Computed properties of Sr2YBiO2Te3 (Cm)

This crystal was modelled from Sr2Bi2O2Te3 (C2/m; itself a constructed crystal) by replacing 50% of the Bi by Sb in an ordered pattern, then replacing Sb by Y.

Structure relaxed by HSE06 in the program VASP. Relaxed separately: r2SCAN (VASP) and the machine-learned potential SevenNet-l3i5.

Computing times, on virtual CPUs of a shared AMD EPYC server
Method | k-points | One run
HSE06 (VASP) | 3×3×3 | 13 min on 16 CPUs
r2SCAN (VASP) | 6×6×6 | 4.6 min on 8 CPUs
r2SCAN+rVV10 (VASP) | 6×6×6 | 15 min on 2 CPUs
mTASK (VASP) | 6×6×6 | 50 min on 2 CPUs
HSE12s (VASP) | 3×3×3 | 8.3 min on 16 CPUs
SevenNet-l3i5 | n/a | under 1 s on 1 CPU
One run is the wall time to compute the 9-atom cell from scratch, at fixed geometry with those k-points, plus any analysis of its bands, orbitals and charges, which differs between methods. Semilocal runs correct the energies, forces and stresses of HSE06 (VASP) for a coarse k-mesh, and a single run's time leaves them out.

Spin-orbit coupling is left out of the properties listed below, though the crystal holds Bi and Te. The HSE06 k-mesh is coarse, which can put its gap about 0.1 eV off.

Property | HSE06 | r2SCAN | SevenNet-l3i5
Band gap (eV) | 2.44 | 2.13 | n/a
Formation energy (eV/atom) | −1.923 | −2.021 | −1.787
Volume per atom (Å³) | 28.00 | 28.12 | 28.52
Bulk modulus (GPa) | n/a | n/a | 32
Harmonic-mean electron mass (m_e) | n/a | 0.742 | n/a
Harmonic-mean hole mass (m_e) | n/a | 0.57 | n/a

In HSE06 the gap is indirect.

At 0 K, SevenNet-l3i5 finds no imaginary vibration in a supercell of 18 atoms.

data_Sr2YBiO2Te3
_symmetry_space_group_name_H-M 'Cm'
_symmetry_Int_Tables_number 8
_cell_length_a 14.327
_cell_length_b 4.28
_cell_length_c 9.652
_cell_angle_alpha 90
_cell_angle_beta 121.64
_cell_angle_gamma 90
loop_
_atom_site_label
_atom_site_fract_x
_atom_site_fract_y
_atom_site_fract_z
O1 0.6843 0 0.3486
O2 0.306 0 0.6382
Sr1 0.872 0 0.5837
Sr2 0.1151 0 0.4021
Te1 0.0075 0 0.9922
Te2 0.6387 0 0.7543
Te3 0.3721 0 0.2747
Y1 0.6897 0 0.1424
Bi1 0.3147 0 0.8639

Sr has 3 O at 2.45 to 2.52 and 1 Te at 3.36 to 3.41 Å; Y has 1 O at 2.03 and 4 Te at 3.09 Å; Bi has 1 O at 2.12 and 2 Te at 3.04 Å.